Relaxed point defects in AgCd2InSe4 (I-42m)

Each is one defect in a periodic cell, named by the atoms that it adds and removes. Nearby atoms may have rearranged, and its site needn't be the most stable one. Unless it was free, the lattice is the bulk crystal's, which may come from another functional.

One Se vacancy (Ag6Cd12In6Se23, charge +2), relaxed in r2SCAN:
47
Lattice="3.074 -9.2219 -6.0251 3.074 9.2219 -6.0251 9.2219 -3.074 6.0251" pbc="T T T"
Cd 6.219 -3.132 -9.064
Se 4.629 -1.516 -7.636
Se 7.677 -4.68 -7.54
Se 10.749 -1.581 -7.491
Se 4.58 4.602 -7.495
In 6.133 -6.16 -6.079
Ag 9.194 -3.178 -6.042
Ag 3.107 -3.033 -6.041
In 5.714 -0.429 -5.637
Se 7.727 -7.547 -4.559
Se 4.751 -4.538 -4.574
Se 13.805 -1.513 -4.595
Se 4.635 7.653 -4.595
Se 10.813 -4.607 -4.55
Se 7.701 -1.557 -4.547
Se 10.795 1.443 -4.536
Se 4.569 1.533 -4.528
Se 7.597 4.631 -4.542
Cd 2.741 -5.683 -3.467
Cd 6.6 -9.553 -3.446
Cd 9.326 -6.115 -2.979
Cd 12.243 -2.986 -3.028
Cd 2.991 0.017 -2.957
Cd 9.183 0.035 -2.979
Cd 6.187 3.015 -2.988
Cd 12.262 3.087 -3.017
Cd 9.235 6.096 -3.01
Cd 6.209 -3.064 -2.894
Se 10.773 -7.703 -1.461
Se 7.777 -4.591 -1.472
Se 4.585 -1.531 -1.483
Se 10.704 -1.54 -1.484
Se 1.503 1.578 -1.466
Se 10.739 4.578 -1.471
Se 7.697 1.541 -1.435
In 9.206 -9.229 -0.083
In 3.07 -3.093 -0.075
In 9.244 -3.052 0.034
Ag 6.128 -0.012 0.037
Ag 12.21 -0.011 -0.004
In 9.23 3.072 0.01
Ag 6.513 -5.794 0.414
Se 10.751 -4.604 1.489
Se 7.686 -1.573 1.497
Se 10.741 1.566 1.49
Cd 9.205 0.01 2.981
Ag 9.214 -3.084 5.995

One Se vacancy (Ag6Cd12In6Se23, charge -2), relaxed in r2SCAN:
47
Lattice="3.074 -9.2219 -6.0251 3.074 9.2219 -6.0251 9.2219 -3.074 6.0251" pbc="T T T"
Ag 6.159 -0.08 -11.833
Cd 6.115 -2.97 -9.082
Cd 6.772 2.513 -8.332
Se 10.792 -1.451 -7.602
Se 4.825 4.554 -7.572
Se 7.629 -4.574 -7.515
Se 4.475 -1.656 -7.466
Ag 9.047 2.697 -6.543
In 5.93 0.414 -6.441
Ag 3.123 3.134 -6.12
In 6.147 -6.111 -6.004
Ag 9.154 -2.876 -6.042
In 12.375 -0.128 -5.983
In 6.1 6.159 -5.955
Ag 3.105 -3.294 -5.886
Se 7.453 -1.306 -4.749
Se 10.755 1.5 -4.664
Se 7.719 4.47 -4.7
Se 7.742 -7.659 -4.636
Se 10.739 -4.564 -4.637
Se 4.457 1.541 -4.453
Se 4.594 -4.84 -4.341
Se 13.938 -1.442 -4.344
Se 4.82 7.756 -4.334
Cd 6.15 -3.009 -3.167
Cd 9.155 -0.053 -3.161
Cd 9.224 -6.105 -3.06
Cd 6.069 3.096 -3.059
Cd 9.183 6.063 -3.075
Cd 12.34 -3.119 -3.044
Cd 12.318 2.95 -3.022
Cd 2.991 -0.008 -2.927
Cd 6.248 -8.456 -2.485
Se 10.724 -1.535 -1.556
Se 7.713 1.578 -1.559
Se 10.703 -7.722 -1.489
Se 7.682 -4.544 -1.532
Se 4.569 -1.599 -1.485
Se 10.792 4.581 -1.486
Se 1.482 1.564 -1.394
Ag 6.197 -0.042 -0.085
In 9.249 -3.084 -0.048
In 9.195 3.092 -0.04
Se 10.721 1.579 1.437
Se 10.726 -4.625 1.481
Se 7.723 -1.593 1.476
Cd 9.229 0.011 3.013

One Se vacancy (Ag6Cd12In6Se23, charge -1, atomic moments summing to 0.6 μB), loosely relaxed in r2SCAN:
47
Lattice="3.074 -9.2219 -6.0251 3.074 9.2219 -6.0251 9.2219 -3.074 6.0251" pbc="T T T"
Ag 6.136 -0.008 -11.953
Cd 6.141 -2.97 -9.01
Cd 6.598 2.861 -8.8
Se 10.75 -1.414 -7.592
Se 4.735 4.571 -7.602
Se 7.703 -4.565 -7.507
Se 4.771 -1.379 -7.398
Ag 8.474 2.282 -6.7
In 6.188 -6.109 -6.054
Ag 3.143 -3.018 -6.055
In 6.433 0.325 -6.05
Ag 3.125 3.121 -6.051
Ag 9.279 -2.974 -6.005
In 12.326 -0.021 -6
In 6.114 6.146 -5.998
Se 10.634 1.528 -4.719
Se 7.696 4.474 -4.73
Se 7.699 -7.639 -4.576
Se 4.641 -4.65 -4.549
Se 10.808 -4.587 -4.509
Se 7.65 -1.524 -4.501
Se 4.587 1.53 -4.504
Se 13.895 -1.424 -4.414
Se 4.74 7.752 -4.431
Cd 12.229 2.976 -3.083
Cd 9.128 6.076 -3.085
Cd 9.199 -6.096 -2.985
Cd 6.183 -3.123 -2.99
Cd 3.049 -0.009 -3.014
Cd 9.254 -0.036 -3.028
Cd 6.124 3.104 -3.043
Cd 12.377 -3.069 -2.947
Cd 6.005 -8.779 -2.802
Se 10.756 -7.69 -1.473
Se 4.57 -1.582 -1.485
Se 1.551 1.564 -1.453
Se 7.726 1.582 -1.501
Se 10.745 4.593 -1.502
Se 7.557 -4.749 -1.373
Se 10.721 -1.586 -1.435
In 9.148 -3.147 -0.027
Ag 6.163 -0.011 -0.046
In 9.217 3.094 0.011
Se 10.7 -4.622 1.481
Se 7.688 -1.587 1.489
Se 10.762 1.597 1.494
Cd 9.23 0 3.006

One In vacancy (Ag6Cd12In5Se24, charge -3), relaxed in r2SCAN:
47
Lattice="3.074 -9.2219 -6.0251 3.074 9.2219 -6.0251 9.2219 -3.074 6.0251" pbc="T T T"
Ag 6.127 -0.012 -11.977
Cd 9.124 0.147 -8.962
Cd 6.011 -2.976 -8.927
Cd 6.314 2.992 -8.95
Se 7.671 -4.607 -7.513
Se 10.762 -1.505 -7.526
Se 4.649 4.608 -7.507
Se 4.787 -1.356 -7.368
Se 7.508 1.352 -7.385
Ag 3.157 -2.964 -6.185
Ag 9.113 2.96 -6.165
In 6.143 -6.091 -6.026
In 12.275 -0.019 -6.006
In 6.149 6.147 -6.021
Ag 9.11 -2.96 -5.896
Ag 3.202 2.972 -5.884
Se 7.509 -1.363 -4.667
Se 4.786 1.347 -4.664
Se 7.668 -7.664 -4.577
Se 10.782 -4.614 -4.566
Se 4.617 -4.598 -4.543
Se 13.79 -1.487 -4.496
Se 10.755 1.504 -4.534
Se 7.653 4.601 -4.541
Se 4.652 7.637 -4.504
Cd 6.287 -2.989 -3.113
Cd 9.155 -0.185 -3.101
Cd 3.172 0.143 -3.091
Cd 5.977 2.988 -3.103
Cd 9.208 -6.124 -3.028
Cd 12.314 3.039 -3.017
Cd 9.188 6.14 -3.022
Cd 12.393 -3.208 -2.91
Se 7.731 1.568 -1.554
Se 10.721 -7.701 -1.473
Se 7.694 -4.596 -1.451
Se 4.57 -1.59 -1.517
Se 10.776 -1.555 -1.472
Se 1.55 1.555 -1.453
Se 10.733 4.578 -1.48
Ag 6.164 -0.005 -0.091
In 9.272 -3.087 -0.013
In 9.19 3.041 -0.009
Se 10.758 -4.588 1.509
Se 7.719 -1.568 1.475
Se 10.756 1.558 1.466
Cd 9.236 0.015 3.017

One interstitial Se atom (Ag6Cd12In6Se25, charge -2), loosely relaxed in r2SCAN:
49
Lattice="3.074 -9.2219 -6.0251 3.074 9.2219 -6.0251 9.2219 -3.074 6.0251" pbc="T T T"
Cd 6.298 -3.033 -9.017
Se 10.888 -1.419 -7.589
Se 4.699 -1.472 -7.542
Se 4.679 4.677 -7.535
Se 7.66 -4.651 -7.44
Se 7.642 1.522 -7.414
Ag 9.316 -2.984 -6.179
In 5.961 -6.093 -6.032
In 6.127 -0.005 -5.959
Ag 9.24 3.078 -5.966
Ag 3.252 -2.875 -5.909
Se 7.388 -7.587 -4.605
Se 7.661 -1.595 -4.604
Se 4.492 1.482 -4.611
Se 7.589 4.639 -4.587
Se 4.663 7.735 -4.567
Se 10.836 -4.344 -4.544
Se 13.882 -1.51 -4.492
Se 10.79 1.463 -4.527
Se 4.627 -4.539 -4.446
Cd 9.406 -6.159 -3.051
Cd 9.221 -0.102 -3.071
Cd 5.972 3.108 -3.149
Cd 6.119 -9.146 -2.996
Cd 3.124 -6.137 -2.985
Cd 3.001 0.058 -2.955
Cd 12.206 3.062 -2.957
Cd 9.228 5.986 -2.966
Cd 6.264 -3.117 -2.945
Cd 12.32 -2.959 -2.938
Se 7.731 1.666 -1.91
Se 4.595 -1.556 -1.552
Se 7.771 -4.751 -1.529
Se 1.416 1.595 -1.519
Se 10.669 -1.583 -1.399
Se 10.642 4.452 -1.356
Se 10.893 -7.609 -1.127
Ag 6.147 0.001 -0.244
Ag 12.29 0.073 -0.113
In 9.314 -9.196 0.041
In 9.243 -3.278 0.032
In 3.086 -3.007 -0.014
Ag 12.219 6.099 -0.049
In 9.05 2.918 0.152
Se 7.696 -1.911 1.458
Se 7.502 1.321 1.464
Se 10.997 1.625 1.51
Se 10.769 -4.658 1.604
Cd 9.208 0.1 2.961

One interstitial Se atom (Ag6Cd12In6Se25, charge -1, atomic moments summing to 0.7 μB), relaxed in r2SCAN:
49
Lattice="3.074 -9.2219 -6.0251 3.074 9.2219 -6.0251 9.2219 -3.074 6.0251" pbc="T T T"
Cd 6.296 -3.023 -9
Se 10.867 -1.427 -7.596
Se 4.696 -1.462 -7.545
Se 4.682 4.67 -7.52
Se 7.668 -4.643 -7.434
Se 7.65 1.53 -7.442
Ag 9.299 -2.969 -6.159
In 5.969 -6.099 -6.069
Ag 3.208 -2.922 -5.986
In 6.14 0.005 -5.981
Ag 9.228 3.063 -5.962
Se 7.404 -7.603 -4.623
Se 7.663 -1.566 -4.589
Se 4.535 1.479 -4.582
Se 7.592 4.606 -4.55
Se 4.657 7.722 -4.577
Se 4.612 -4.556 -4.494
Se 10.835 -4.341 -4.541
Se 13.875 -1.478 -4.532
Se 10.786 1.471 -4.519
Cd 9.286 -6.079 -3.1
Cd 6 3.077 -3.076
Cd 6.106 -9.167 -3.007
Cd 3.113 -6.13 -2.992
Cd 6.211 -3.09 -2.985
Cd 12.344 -2.939 -2.955
Cd 9.235 -0.099 -3.05
Cd 3.025 0.011 -2.983
Cd 12.234 3.056 -2.958
Cd 9.214 6.004 -2.973
Se 7.729 1.61 -1.757
Se 7.708 -4.707 -1.523
Se 4.617 -1.541 -1.502
Se 1.443 1.547 -1.519
Se 10.695 -1.577 -1.399
Se 10.651 4.465 -1.39
Se 10.839 -7.597 -1.257
Ag 6.173 0.009 -0.127
Ag 12.313 0.048 -0.074
In 9.285 -9.186 0.006
In 9.245 -3.261 -0.006
In 3.092 -3.036 0.009
Ag 12.206 6.093 -0.04
In 9.117 2.976 0.19
Se 7.701 -1.88 1.448
Se 7.519 1.347 1.524
Se 10.996 1.618 1.523
Se 10.759 -4.666 1.56
Cd 9.267 0.025 2.946

One interstitial In atom (Ag6Cd12In7Se24, charge +3), relaxed in r2SCAN:
49
Lattice="3.074 -9.2219 -6.0251 3.074 9.2219 -6.0251 9.2219 -3.074 6.0251" pbc="T T T"
Cd 6.369 -2.957 -8.857
Se 7.731 -4.688 -7.466
Se 4.587 -1.572 -7.507
Se 10.735 -1.414 -7.524
Se 7.638 1.505 -7.537
Se 4.612 4.618 -7.434
Ag 9.208 -2.978 -6.089
In 6.107 0.015 -6.099
Ag 9.199 3.007 -6.085
In 6.194 -6.176 -5.963
Ag 3.131 -3.161 -5.981
In 6.145 6.159 -6.007
Se 7.746 -7.715 -4.576
Se 7.548 -1.556 -4.613
Se 4.534 1.457 -4.606
Se 10.816 1.587 -4.565
Se 7.682 4.589 -4.586
Se 4.602 7.681 -4.579
Se 4.682 -4.665 -4.518
Se 10.698 -4.488 -4.507
Se 13.838 -1.408 -4.546
Cd 9.193 -0.015 -3.376
Cd 12.517 -3.136 -3.164
Cd 5.936 3.162 -3.248
Cd 6.115 -9.167 -3.089
Cd 9.217 -6.168 -3.05
Cd 3.086 -6.083 -2.964
Cd 6.122 -3.082 -2.982
Cd 3.118 -0.059 -2.966
Cd 12.313 3.037 -2.942
Cd 8.987 6.086 -2.895
Se 7.664 -4.67 -1.521
Se 10.575 -1.636 -1.532
Se 7.843 1.634 -1.526
Se 10.789 4.722 -1.535
Se 10.711 -7.638 -1.446
Se 4.634 -1.571 -1.424
Se 1.654 1.503 -1.418
Ag 12.27 -12.211 0.036
In 9.212 -9.187 -0.008
In 9.252 -3.421 0.026
Ag 6.235 -0.037 -0.008
In 9.226 0.004 -0.003
Ag 12.222 -0.01 -0.023
In 9.202 3.413 -0.007
Se 7.887 -1.642 1.543
Se 10.588 1.657 1.518
Se 10.826 -4.707 1.557
Cd 9.257 -0.005 3.366

Se in place of one Ag atom (Ag5Cd12In6Se25, charge +3), relaxed in r2SCAN:
48
Lattice="3.074 -9.2219 -6.0251 3.074 9.2219 -6.0251 9.2219 -3.074 6.0251" pbc="T T T"
Cd 6.033 -3.118 -8.966
Se 7.612 -4.674 -7.527
Se 10.72 -1.556 -7.543
Se 4.628 -1.491 -7.493
Se 7.638 1.499 -7.458
Se 4.611 4.589 -7.502
Ag 9.155 -3.097 -6.06
Se 3.075 -9.21 -6.016
In 6.12 -0.006 -5.961
Ag 3.082 3.015 -6.035
Ag 9.218 3.065 -6.031
In 6.198 -6.081 -5.871
Se 10.745 -4.618 -4.577
Se 7.663 -1.534 -4.551
Se 13.802 -1.507 -4.609
Se 4.621 7.636 -4.575
Se 7.705 -7.685 -4.541
Se 4.601 -4.587 -4.524
Se 4.602 1.519 -4.497
Se 10.798 1.501 -4.541
Se 7.65 4.638 -4.531
Cd 6.156 -9.131 -2.979
Cd 3.156 -6.125 -2.96
Cd 9.216 -6.118 -2.992
Cd 12.243 -3.157 -2.988
Cd 6.18 -3.069 -2.994
Cd 3.118 -0.099 -3.046
Cd 9.223 -0.035 -3.04
Cd 6.145 3.06 -3.006
Se 10.755 -7.674 -1.47
Se 7.699 -4.599 -1.458
Se 4.642 -1.525 -1.456
Se 10.771 -1.548 -1.519
Se 7.78 1.599 -1.519
Se 1.519 1.526 -1.404
Se 10.772 4.603 -1.444
In 9.125 -9.163 -0.145
In 3.151 -3.134 -0.115
In 9.252 -3.069 -0.054
Ag 12.3 -6.104 -0.012
Ag 6.226 0.052 -0.034
In 9.185 3.004 0.127
Se 7.731 -1.564 1.434
Se 10.738 -4.574 1.462
Se 10.766 1.484 1.497
Cd 9.325 -6.196 2.941
Cd 6.125 -2.989 2.928
Cd 9.111 0.027 2.976

Se in place of one Ag atom (Ag5Cd12In6Se25, charge +1), loosely relaxed in r2SCAN:
48
Lattice="3.074 -9.2219 -6.0251 3.074 9.2219 -6.0251 9.2219 -3.074 6.0251" pbc="T T T"
Cd 6.04 -3.12 -9.087
Se 7.685 -4.584 -7.584
Se 4.626 -1.498 -7.559
Se 10.797 -1.525 -7.583
Se 7.638 1.514 -7.506
Se 4.585 4.6 -7.526
Ag 9.246 -3.041 -6.079
In 6.172 6.042 -6.095
In 6.262 -6.009 -5.959
Ag 3.082 -3.002 -6.034
In 6.121 -0.003 -6.032
Ag 9.221 3.046 -6.028
Se 3.626 -8.665 -5.567
Se 10.754 -4.665 -4.617
Se 4.642 -4.566 -4.555
Se 7.649 -1.536 -4.594
Se 7.693 -7.638 -4.548
Se 13.771 -1.388 -4.537
Se 4.566 1.471 -4.535
Se 10.754 1.482 -4.549
Se 7.636 4.57 -4.546
Se 4.727 7.599 -4.524
Cd 12.255 -3.142 -3.085
Cd 3.083 -0.152 -3.063
Cd 6.171 -9.151 -3.002
Cd 3.139 -6.078 -2.997
Cd 9.226 -6.104 -3.008
Cd 6.178 -3.05 -2.999
Cd 9.186 -0.042 -3.038
Cd 6.126 3 -3.019
Cd 12.187 3.069 -2.968
Cd 9.236 5.994 -2.968
Se 10.744 -7.661 -1.465
Se 7.691 -4.595 -1.472
Se 4.591 -1.579 -1.451
Se 10.743 -1.594 -1.535
Se 7.636 1.454 -1.49
Se 1.647 1.656 -1.457
Se 10.729 4.546 -1.375
In 9.146 -9.174 -0.101
In 9.169 2.991 -0.066
In 9.236 -3.084 -0.023
Ag 12.267 -0.049 -0.03
Ag 6.142 -0.07 0.075
Se 10.67 -4.642 1.493
Se 7.678 -1.662 1.506
Se 10.679 1.471 1.464
Cd 9.062 0.01 2.964

Se in place of one Ag atom (Ag5Cd12In6Se25, charge +2, atomic moments summing to 0.7 μB), relaxed in r2SCAN:
48
Lattice="3.074 -9.2219 -6.0251 3.074 9.2219 -6.0251 9.2219 -3.074 6.0251" pbc="T T T"
Cd 6.053 -3.122 -9.031
Se 7.658 -4.634 -7.554
Se 10.765 -1.538 -7.554
Se 4.631 -1.491 -7.54
Se 7.635 1.5 -7.509
Se 4.608 4.586 -7.498
Ag 9.199 -3.061 -6.07
Ag 3.088 -3.007 -6.045
In 6.121 0.003 -6.008
Ag 9.211 3.043 -6.049
In 6.232 -6.041 -5.919
Se 3.406 -8.847 -5.747
Se 10.752 -4.638 -4.604
Se 7.653 -1.529 -4.58
Se 13.763 -1.4 -4.577
Se 4.7 7.577 -4.551
Se 7.68 -7.664 -4.536
Se 4.622 -4.572 -4.544
Se 4.577 1.489 -4.516
Se 10.764 1.512 -4.543
Se 7.665 4.576 -4.527
Cd 3.112 -0.156 -3.063
Cd 6.152 -9.184 -3.001
Cd 3.134 -6.093 -2.988
Cd 9.212 -6.099 -3.015
Cd 6.183 -3.055 -2.999
Cd 12.25 -3.142 -3.046
Cd 9.204 -0.037 -3.044
Cd 6.141 3.013 -3.008
Cd 12.291 3.047 -2.997
Cd 9.232 6.08 -2.994
Se 10.742 -7.646 -1.474
Se 7.694 -4.594 -1.466
Se 10.751 -1.575 -1.528
Se 7.71 1.514 -1.492
Se 4.621 -1.561 -1.445
Se 1.572 1.609 -1.435
Se 10.741 4.541 -1.424
In 9.12 -9.138 -0.129
In 3.145 -3.179 -0.071
In 9.239 -3.075 -0.031
Ag 12.278 -0.059 -0.02
Ag 6.178 -0.001 0.03
In 9.194 3.007 0.026
Se 10.697 -4.619 1.48
Se 7.684 -1.629 1.478
Se 10.723 1.474 1.484
Cd 9.049 0.041 2.942

Ag in place of one Se atom (Ag7Cd12In6Se23, charge +1), relaxed in r2SCAN:
48
Lattice="3.074 -9.2219 -6.0251 3.074 9.2219 -6.0251 9.2219 -3.074 6.0251" pbc="T T T"
Cd 6.11 -3.093 -9.014
Se 7.652 -4.655 -7.51
Se 10.745 -1.553 -7.477
Se 4.657 -1.513 -7.464
Se 4.604 4.605 -7.489
Ag 7.966 1.818 -7.45
In 6.257 0.121 -6.189
In 6.136 -6.18 -6.062
Ag 3.103 -3.11 -5.99
Ag 9.172 -3.113 -5.992
Se 13.785 -1.571 -4.551
Se 7.629 -1.48 -4.608
Se 4.658 1.489 -4.606
Se 4.593 7.637 -4.553
Se 7.634 -7.66 -4.51
Se 4.653 -4.691 -4.507
Se 10.776 -4.644 -4.548
Se 10.767 1.443 -4.529
Se 7.601 4.615 -4.541
Cd 6.211 -9.35 -3.102
Cd 2.948 -6.104 -3.095
Cd 6.113 -2.998 -3.054
Cd 3.078 -0.009 -3.08
Cd 9.262 -6.17 -3.01
Cd 12.284 -3.131 -2.974
Cd 9.155 -0.053 -2.993
Cd 6.098 3.013 -3.006
Cd 12.278 3.066 -3.021
Cd 9.207 6.128 -3.018
Se 7.71 -4.55 -1.567
Se 10.754 -7.723 -1.468
Se 10.726 -1.572 -1.49
Se 4.572 -1.534 -1.481
Se 1.562 1.531 -1.519
Se 7.687 1.548 -1.472
Se 10.723 4.573 -1.488
In 9.228 -9.242 -0.024
In 3.064 -3.069 -0.034
In 9.217 -3.07 -0.003
Ag 6.133 0.009 0.013
Ag 12.259 -0.039 0.025
In 9.211 3.058 0.002
Ag 6.476 -5.838 0.297
Se 10.717 -4.618 1.459
Se 7.681 -1.577 1.479
Se 10.727 1.55 1.479
Cd 9.216 -0.017 2.993
Ag 9.224 -3.076 5.981

Ag in place of one Se atom (Ag7Cd12In6Se23, charge +3), loosely relaxed in r2SCAN:
48
Lattice="3.074 -9.2219 -6.0251 3.074 9.2219 -6.0251 9.2219 -3.074 6.0251" pbc="T T T"
Cd 6.255 -3.148 -9.109
Se 4.681 -1.51 -7.701
Se 4.62 4.662 -7.581
Se 7.691 -4.67 -7.542
Se 10.772 -1.604 -7.529
In 6.163 -6.17 -6.086
Ag 9.26 -3.209 -6.062
Ag 3.19 -3.027 -6.115
Ag 5.894 3.104 -5.803
In 5.756 -0.562 -5.641
Se 7.748 -7.528 -4.55
Se 10.861 -4.627 -4.565
Se 4.793 -4.518 -4.61
Se 7.764 -1.625 -4.552
Se 13.8 -1.493 -4.626
Se 10.706 1.396 -4.645
Se 4.633 7.703 -4.607
Se 7.566 4.709 -4.492
Se 4.576 1.345 -4.412
Cd 2.784 -5.677 -3.56
Cd 6.624 -9.539 -3.46
Cd 12.265 -2.981 -3.059
Cd 9.356 -6.093 -2.98
Cd 9.22 -0.029 -2.984
Cd 6.268 -3.108 -2.902
Cd 2.811 -0.149 -2.842
Cd 6.209 2.962 -2.833
Se 10.806 -7.697 -1.486
Se 10.742 -1.576 -1.477
Se 4.653 -1.51 -1.524
Se 1.494 1.61 -1.476
Se 10.811 4.522 -1.475
Se 7.77 -4.645 -1.441
Se 7.768 1.477 -1.409
In 9.22 -9.227 -0.141
In 3.083 -2.965 -0.105
In 9.255 -3.086 0.015
Ag 12.287 -0.085 -0.005
In 9.276 3.046 0.016
Ag 6.116 0.004 0.07
Ag 6.346 -5.823 0.375
Se 10.755 -4.687 1.435
Se 7.718 -1.576 1.462
Se 10.812 1.528 1.45
Cd 9.057 -6.167 2.833
Cd 9.223 0.036 2.935
Cd 6.314 -3.068 3.097
Ag 9.206 -3.052 5.979

Ag in place of one Se atom (Ag7Cd12In6Se23, charge -1), relaxed in r2SCAN:
48
Lattice="3.074 -9.2219 -6.0251 3.074 9.2219 -6.0251 9.2219 -3.074 6.0251" pbc="T T T"
Cd 6.065 -2.963 -9.016
Se 10.566 -1.268 -7.725
Se 4.863 4.366 -7.695
Se 7.702 -4.514 -7.578
Se 4.729 -1.384 -7.4
Ag 7.989 1.739 -7.159
In 6.196 -6.025 -6.129
Ag 9.29 -2.927 -6.103
Ag 3.193 3.136 -6.071
In 6.063 6.018 -6.098
In 6.353 0.207 -5.794
Se 7.75 -7.61 -4.763
Se 4.597 -4.578 -4.681
Se 10.785 -4.572 -4.583
Se 13.717 -1.523 -4.604
Se 4.602 7.606 -4.642
Se 10.785 1.346 -4.455
Se 7.572 4.61 -4.484
Se 7.637 -1.722 -4.404
Se 4.432 1.468 -4.398
Cd 5.759 -8.756 -3.369
Cd 3.575 -6.653 -3.336
Cd 9.216 -6.153 -3.109
Cd 6.056 -3.201 -2.95
Cd 6.035 2.98 -2.994
Cd 9.074 6.219 -2.958
Cd 12.338 -3.111 -2.949
Cd 9.16 -0.186 -2.947
Cd 2.944 -0.046 -2.885
Cd 12.36 2.883 -2.935
Se 10.705 4.549 -1.59
Se 10.712 -7.683 -1.524
Se 7.734 1.553 -1.509
Se 7.709 -4.68 -1.446
Se 4.54 -1.629 -1.445
Se 10.766 -1.605 -1.381
Se 1.483 1.617 -1.415
In 9.157 -9.259 -0.125
Ag 12.263 -6.04 -0.105
Ag 6.22 -0.092 -0.084
In 9.217 -3.126 0.047
In 9.217 3.096 -0.014
Ag 12.19 6.1 -0.012
Ag 6.494 -5.876 0.52
Se 10.759 1.582 1.445
Se 10.683 -4.667 1.546
Se 7.688 -1.604 1.516
Cd 9.23 0.026 2.975

Ag in place of one In atom (Ag7Cd12In5Se24, charge -2), relaxed in r2SCAN:
48
Lattice="3.074 -9.2219 -6.0251 3.074 9.2219 -6.0251 9.2219 -3.074 6.0251" pbc="T T T"
Cd 6.065 -3.044 -9.019
Se 7.649 -4.597 -7.507
Se 4.62 -1.526 -7.522
Se 10.767 -1.512 -7.538
Se 7.675 1.516 -7.524
Se 4.648 4.62 -7.518
Ag 9.188 3.033 -6.062
In 6.139 -6.1 -6.026
Ag 15.341 -3.09 -5.974
Ag 9.185 -3.029 -5.992
Ag 6.151 -0.014 -6.037
In 12.263 -0.016 -6.02
Ag 3.144 3.046 -5.972
In 6.151 6.134 -6.02
Se 7.683 -7.657 -4.6
Se 10.766 -4.64 -4.578
Se 4.631 -4.587 -4.549
Se 7.673 -1.522 -4.524
Se 13.784 -1.493 -4.523
Se 4.634 1.501 -4.519
Se 10.768 1.499 -4.52
Se 7.655 4.611 -4.526
Se 4.646 7.64 -4.53
Cd 6.115 -9.139 -3.012
Cd 3.163 -6.178 -2.998
Cd 9.206 -6.137 -3.031
Cd 12.326 -3.153 -2.992
Cd 6.234 -3.049 -3.031
Cd 9.208 -0.107 -3.019
Cd 3.107 0.086 -3.008
Cd 6.056 3.041 -3.024
Cd 12.305 3.056 -3.014
Cd 9.211 6.142 -3.021
Se 10.701 -7.721 -1.488
Se 4.577 -1.587 -1.492
Se 10.793 -1.569 -1.458
Se 7.726 1.562 -1.521
Se 10.731 4.577 -1.479
Se 7.729 -4.607 -1.438
Se 1.524 1.569 -1.433
Ag 12.292 -6.12 -0.077
Ag 6.17 -0.017 -0.063
In 9.275 -3.084 -0.002
In 9.201 3.05 -0.003
Se 10.757 -4.587 1.519
Se 7.722 -1.574 1.473
Se 10.727 1.536 1.453
Cd 9.223 0.005 3.017

Ag in place of one In atom (Ag7Cd12In5Se24, charge -1, atomic moments summing to 0.8 μB), relaxed in r2SCAN:
48
Lattice="3.074 -9.2219 -6.0251 3.074 9.2219 -6.0251 9.2219 -3.074 6.0251" pbc="T T T"
Ag 6.124 -0.007 -12.001
Cd 6.078 -3.028 -9.03
Se 7.647 -4.596 -7.513
Se 4.608 -1.523 -7.519
Se 10.757 -1.512 -7.529
Se 7.686 1.503 -7.515
Se 4.647 4.6 -7.509
Ag 9.2 3.037 -6.07
In 6.141 -6.112 -6.027
Ag 9.172 -3.019 -5.988
Ag 6.145 -0.012 -6.04
In 12.272 -0.012 -6.031
Ag 3.146 3.028 -5.964
In 6.146 6.128 -6.017
Se 7.685 -7.658 -4.599
Se 4.628 -4.599 -4.551
Se 10.753 -4.628 -4.581
Se 7.652 -1.482 -4.515
Se 13.79 -1.492 -4.529
Se 4.65 1.463 -4.505
Se 10.778 1.512 -4.535
Se 7.663 4.608 -4.536
Se 4.646 7.648 -4.538
Cd 6.125 -9.148 -3.027
Cd 3.157 -6.188 -2.998
Cd 9.205 -6.146 -3.03
Cd 6.197 -3.057 -3.022
Cd 12.326 -3.137 -3.011
Cd 9.234 -0.057 -3.011
Cd 3.081 0.045 -2.987
Cd 6.087 3.058 -3.019
Cd 12.308 3.054 -3.006
Cd 9.208 6.141 -3.018
Se 10.711 -7.715 -1.491
Se 7.724 -4.595 -1.461
Se 4.577 -1.587 -1.482
Se 10.787 -1.572 -1.462
Se 7.719 1.558 -1.508
Se 10.74 4.585 -1.479
Se 1.529 1.568 -1.445
Ag 12.296 -6.126 -0.063
In 9.259 -3.085 0.006
Ag 6.167 -0.021 -0.049
In 9.211 3.061 -0.015
Se 10.752 -4.598 1.509
Se 7.714 -1.573 1.477
Se 10.74 1.532 1.456
Cd 9.217 0 3.015

Cd in place of one Se atom (Ag6Cd13In6Se23, charge +2), relaxed in r2SCAN:
48
Lattice="3.074 -9.2219 -6.0251 3.074 9.2219 -6.0251 9.2219 -3.074 6.0251" pbc="T T T"
Cd 6.124 -3.088 -9.017
Se 7.644 -4.618 -7.498
Se 10.751 -1.615 -7.509
Se 4.64 -1.502 -7.497
Se 4.61 4.581 -7.492
Cd 7.049 2.572 -6.648
In 6.118 -6.154 -6.08
Ag 3.101 -3.081 -6.012
Ag 9.177 -3.138 -5.975
In 6.083 0.018 -5.997
Ag 3.086 3.009 -5.972
Se 7.716 -7.544 -4.56
Se 13.746 -1.57 -4.592
Se 7.66 -1.487 -4.592
Se 10.758 1.411 -4.554
Se 7.54 4.581 -4.561
Se 4.704 -4.597 -4.534
Se 10.797 -4.617 -4.54
Se 4.6 7.671 -4.55
Se 4.537 1.456 -4.429
Cd 6.579 -9.526 -3.419
Cd 2.829 -5.915 -3.379
Cd 12.237 3.038 -3.063
Cd 9.295 -6.109 -2.965
Cd 12.263 -3.083 -2.961
Cd 6.154 -2.971 -3.003
Cd 9.17 -0.046 -2.973
Cd 9.289 6.075 -2.982
Cd 2.942 -0.055 -2.942
Cd 6.065 2.985 -2.907
Se 10.756 -7.707 -1.467
Se 7.734 -4.515 -1.533
Se 4.577 -1.526 -1.451
Se 10.74 -1.541 -1.459
Se 7.707 1.537 -1.457
Se 1.486 1.573 -1.463
Se 10.75 4.514 -1.464
In 9.205 -9.246 -0.091
In 3.021 -3.025 -0.055
In 9.242 -3.049 0.021
Ag 6.144 0.015 0.035
In 9.206 3.043 0.037
Ag 12.266 6.132 -0.041
Ag 6.547 -5.799 0.342
Se 10.708 -4.639 1.476
Se 7.672 -1.586 1.492
Se 10.751 1.55 1.486
Cd 9.202 0.009 2.975
